Relaxed crystal structures

YRhWO6 (Pna21), relaxed in r2SCAN:
{"group": "Pna2_1", "cell": {"a": 11.079, "b": 5.166, "c": 7.38}, "sites": [["Y", "4a", 0.0457, 0.4551, 0.25], ["Rh", "4a", 0.1321, 0.9453, 1.0027], ["W", "4a", 0.354, 0.4368, 0.0084], ["O", "4a", 0.9721, 0.7697, 0.0474], ["O", "4a", 0.5209, 0.2495, 0.9624], ["O", "4a", 0.2183, 0.612, 0.0691], ["O", "4a", 0.2947, 0.1187, 0.9374], ["O", "4a", 0.1412, 0.0612, 0.2652], ["O", "4a", 0.1171, 0.8176, 0.7481]]}

YIrWO6 (Pna21), relaxed in r2SCAN:
{"group": "Pna2_1", "cell": {"a": 11.183, "b": 5.151, "c": 7.4}, "sites": [["Y", "4a", 0.0466, 0.4565, 0.25], ["Ir", "4a", 0.1326, 0.9435, 1.0044], ["W", "4a", 0.3547, 0.4346, 0.0101], ["O", "4a", 0.9715, 0.7698, 0.0486], ["O", "4a", 0.5203, 0.2483, 0.9629], ["O", "4a", 0.2215, 0.6161, 0.0683], ["O", "4a", 0.2945, 0.1154, 0.9379], ["O", "4a", 0.1402, 0.0601, 0.2665], ["O", "4a", 0.117, 0.8135, 0.7491]]}

YRhMoO6 (Pna21), relaxed in r2SCAN:
{"group": "Pna2_1", "cell": {"a": 11.087, "b": 5.154, "c": 7.358}, "sites": [["Y", "4a", 0.0436, 0.4553, 0.25], ["Rh", "4a", 0.1325, 0.9481, 0.002], ["Mo", "4a", 0.3514, 0.4369, 0.0074], ["O", "4a", 0.9739, 0.7726, 0.0455], ["O", "4a", 0.5229, 0.2467, 0.9624], ["O", "4a", 0.2187, 0.6166, 0.0677], ["O", "4a", 0.2958, 0.1178, 0.9356], ["O", "4a", 0.1414, 0.0609, 0.2639], ["O", "4a", 0.1186, 0.8192, 0.7474]]}

YPtNbO6 (Pna21), relaxed in r2SCAN:
{"group": "Pna2_1", "cell": {"a": 11.131, "b": 5.235, "c": 7.431}, "sites": [["Y", "4a", 0.0454, 0.455, 0.25], ["Pt", "4a", 0.1319, 0.9478, 0.0002], ["Nb", "4a", 0.3504, 0.4385, 0.0069], ["O", "4a", 0.9761, 0.7686, 0.0457], ["O", "4a", 0.5243, 0.2479, 0.9602], ["O", "4a", 0.2126, 0.6202, 0.0694], ["O", "4a", 0.2944, 0.108, 0.9379], ["O", "4a", 0.142, 0.0678, 0.2572], ["O", "4a", 0.1159, 0.8138, 0.7518]]}

Y2RhIrW2O12 (Pc), relaxed in r2SCAN:
{"group": "Pa", "cell": {"a": 11.131, "b": 5.159, "c": 7.39, "beta": 89.95}, "sites": [["Y", "2a", 0.0461, 0.2041, 0.25], ["Y", "2a", 0.9538, 0.2927, 0.7515], ["Rh", "2a", 0.1313, 0.6944, 0.0034], ["Ir", "2a", 0.8666, 0.8058, 0.5052], ["W", "2a", 0.3535, 0.1873, 0.0101], ["W", "2a", 0.6448, 0.316, 0.5097], ["O", "2a", 0.9716, 0.519, 0.048], ["O", "2a", 0.0281, 0.9796, 0.5494], ["O", "2a", 0.5199, 1, 0.9636], ["O", "2a", 0.4787, 0.5021, 0.4631], ["O", "2a", 0.218, 0.3619, 0.0714], ["O", "2a", 0.7782, 0.134, 0.5673], ["O", "2a", 0.2939, 0.8697, 0.9371], ["O", "2a", 0.7048, 0.6354, 0.4394], ["O", "2a", 0.1396, 0.8094, 0.2661], ["O", "2a", 0.8583, 0.6883, 0.7669], ["O", "2a", 0.1163, 0.5639, 0.7491], ["O", "2a", 0.8822, 0.933, 0.2494]]}

YPtSbO6 (P-31c), relaxed in r2SCAN:
{"group": "P-31c", "cell": {"a": 5.23, "c": 9.689}, "sites": [["Y", "2b", 0, 0, 0], ["Pt", "2c", "1/3", "2/3", 0.25], ["Sb", "2d", "2/3", "1/3", 0.25], ["O", "12i", 0.3569, 0.0026, 0.1386]]}

YPtNbO6 (P-31c), relaxed in r2SCAN:
{"group": "P-31c", "cell": {"a": 5.184, "c": 9.866}, "sites": [["Y", "2b", 0, 0, 0], ["Pt", "2c", "1/3", "2/3", 0.25], ["Nb", "2d", "2/3", "1/3", 0.25], ["O", "12i", 0.3564, 0.0038, 0.138]]}

YPtAsO6 (P-31c), relaxed in r2SCAN:
{"group": "P-31c", "cell": {"a": 5.052, "c": 9.648}, "sites": [["Y", "2b", 0, 0, 0], ["Pt", "2c", "1/3", "2/3", 0.25], ["As", "2d", "2/3", "1/3", 0.25], ["O", "12i", 0.373, 0.0241, 0.1427]]}

YRhMoO6 (P-31c), relaxed in r2SCAN:
{"group": "P-31c", "cell": {"a": 5.109, "c": 9.861}, "sites": [["Y", "2b", 0, 0, 0], ["Rh", "2c", "1/3", "2/3", 0.25], ["Mo", "2d", "2/3", "1/3", 0.25], ["O", "12i", 0.3635, 0.016, 0.1393]]}

YRhMoO6 (P21/c), relaxed in r2SCAN:
{"group": "P2_1/n", "cell": {"a": 7.355, "b": 11.064, "c": 5.173, "beta": 89.33}, "sites": [["Y", "4e", 0.2515, 0.0439, 0.4575], ["Rh", "4e", -0.0005, 0.133, 0.9444], ["Mo", "4e", 0.5055, 0.1475, 0.9454], ["O", "4e", 0.0401, 0.9762, 0.7528], ["O", "4e", 0.4577, 0.9721, 0.7648], ["O", "4e", 0.0671, 0.2171, 0.6119], ["O", "4e", 0.9345, 0.2966, 0.1269], ["O", "4e", 0.2599, 0.1409, 0.0623], ["O", "4e", 0.7442, 0.1171, 0.8194]]}
